Relaxed structures: Ta2NbMoB4

One point defect at a time was put into Ta2NbMoB4: B vacancy (site 2 of 3); B vacancy (site 3 of 3); He interstitial. The perfect cell has 24 atoms. Its lattice was held, and the atoms relaxed.

A neutral B vacancy (site 2 of 3) in Ta2NbMoB4 (Amm2), 24-atom cell, relaxed in r2SCAN:
{"group": "Amm2", "cell": {"a": 6.283, "b": 9.762, "c": 8.629}, "sites": [["B", "2a", 0, 0, 0.4107], ["B", "4c", 0.2505, 0, 0.2904], ["B", "4d", 0, 0.168, 0.9151], ["B", "4e", 0.5, 0.1696, 0.9136], ["B", "8f", 0.2525, 0.1664, 0.7946], ["Mo", "2b", 0.5, 0, 0.7167], ["Mo", "4e", 0.5, 0.1676, 0.2105], ["Nb", "2a", 0, 0, 0.7092], ["Nb", "4d", 0, 0.1678, 0.206], ["Ta", "4c", 0.2525, 0, 0.0018], ["Ta", "8f", 0.2543, 0.1637, 0.4995]]}

A neutral B vacancy (site 2 of 3) in Ta2NbMoB4 (Amm2), 24-atom cell, relaxed in PBEsol:
{"group": "Amm2", "cell": {"a": 6.256, "b": 9.717, "c": 8.591}, "sites": [["B", "2a", 0, 0, 0.4107], ["B", "4c", 0.2509, 0, 0.2902], ["B", "4d", 0, 0.1682, 0.915], ["B", "4e", 0.5, 0.1695, 0.9139], ["B", "8f", 0.2524, 0.1665, 0.7945], ["Mo", "2b", 0.5, 0, 0.7167], ["Mo", "4e", 0.5, 0.1675, 0.2104], ["Nb", "2a", 0, 0, 0.7091], ["Nb", "4d", 0, 0.1678, 0.2061], ["Ta", "4c", 0.2524, 0, 0.0018], ["Ta", "8f", 0.2546, 0.1636, 0.4998]]}

A neutral B vacancy (site 3 of 3) in Ta2NbMoB4 (Amm2), 24-atom cell, relaxed in r2SCAN:
23
Lattice="6.2828 0 0 0 4.8811 -4.3147 0 4.8811 4.3147" pbc="T T T"
Ta 1.591 4.881 -4.296
B 1.587 3.22 -2.525
B 4.704 3.245 -2.532
B 1.587 6.542 -2.525
B 4.704 6.518 -2.532
Nb 0.002 4.881 -1.81
Mo 3.144 4.881 -1.814
Ta 4.694 3.25 -0.021
Ta 1.584 3.282 0.015
Ta 1.584 6.48 0.015
Ta 4.694 6.512 -0.021
B 0.004 1.626 0.742
B 3.156 4.881 0.749
B 6.241 4.881 0.716
B 0.004 8.136 0.742
B 3.142 1.63 0.756
B 3.142 8.133 0.756
B 4.683 4.881 1.776
Mo 3.145 3.249 2.507
Nb 0.006 3.261 2.508
Nb 0.006 6.501 2.508
Mo 3.145 6.513 2.507
Ta 4.699 4.881 4.306

A neutral B vacancy (site 3 of 3) in Ta2NbMoB4 (Amm2), 24-atom cell, relaxed in PBEsol:
23
Lattice="6.256 0 0 0 4.8585 -4.2955 0 4.8585 4.2955" pbc="T T T"
Ta 1.583 4.859 -4.283
B 1.58 3.207 -2.512
B 4.683 3.229 -2.518
B 1.58 6.51 -2.512
B 4.683 6.488 -2.518
Nb 0.001 4.859 -1.801
Mo 3.13 4.859 -1.807
Ta 4.674 3.235 -0.021
Ta 1.576 3.266 0.013
Ta 1.576 6.451 0.013
Ta 4.674 6.483 -0.021
B 0.005 1.619 0.74
B 3.141 4.859 0.746
B 6.215 4.859 0.713
B 0.005 8.098 0.74
B 3.128 1.622 0.751
B 3.128 8.095 0.751
B 4.665 4.859 1.771
Nb 0.007 3.248 2.497
Mo 3.131 3.236 2.495
Nb 0.007 6.469 2.497
Mo 3.131 6.481 2.495
Ta 4.68 4.859 4.285

A neutral He interstitial in Ta2NbMoB4 (Amm2), 24-atom cell, relaxed in r2SCAN:
25
Lattice="6.2828 0 0 0 4.8811 -4.3147 0 4.8811 4.3147" pbc="T T T"
B 4.645 3.225 -2.596
B 1.527 3.258 -2.59
B 1.527 6.504 -2.59
B 4.645 6.537 -2.596
Mo 3.2 4.881 -1.898
Nb 6.15 4.881 -1.903
He 1.32 4.881 -0.86
Ta 1.546 3.155 0.012
Ta 4.646 3.259 -0.043
Ta 4.646 6.504 -0.043
Ta 1.546 6.607 0.012
B 3.103 1.613 0.716
B 6.216 1.618 0.69
B 3.088 4.881 0.729
B 3.103 8.149 0.716
B 6.216 8.144 0.69
B 6.185 4.881 0.792
B 1.514 4.881 1.719
B 4.633 4.881 1.755
Nb 6.221 3.246 2.483
Mo 3.082 3.262 2.465
Mo 3.082 6.501 2.465
Nb 6.221 6.517 2.483
Ta 1.538 4.881 4.272
Ta 4.642 4.881 4.253

A neutral He interstitial in Ta2NbMoB4 (Amm2), 24-atom cell, relaxed in PBEsol:
25
Lattice="6.256 0 0 0 4.8585 -4.2955 0 4.8585 4.2955" pbc="T T T"
B 1.519 3.238 -2.578
B 4.624 3.21 -2.58
B 1.519 6.479 -2.578
B 4.624 6.507 -2.58
Mo 3.18 4.859 -1.888
Nb 6.126 4.859 -1.884
He 1.344 4.859 -0.878
Ta 1.534 3.147 0.009
Ta 4.623 3.242 -0.044
Ta 4.623 6.475 -0.044
Ta 1.534 6.57 0.009
B 3.087 1.607 0.71
B 6.188 1.612 0.691
B 3.076 4.859 0.729
B 3.087 8.11 0.71
B 6.188 8.105 0.691
B 6.164 4.859 0.778
B 1.508 4.859 1.719
B 4.614 4.859 1.748
Mo 3.068 3.247 2.455
Nb 6.194 3.233 2.471
Mo 3.068 6.47 2.455
Nb 6.194 6.484 2.471
Ta 4.622 4.859 4.236
Ta 1.528 4.859 4.254
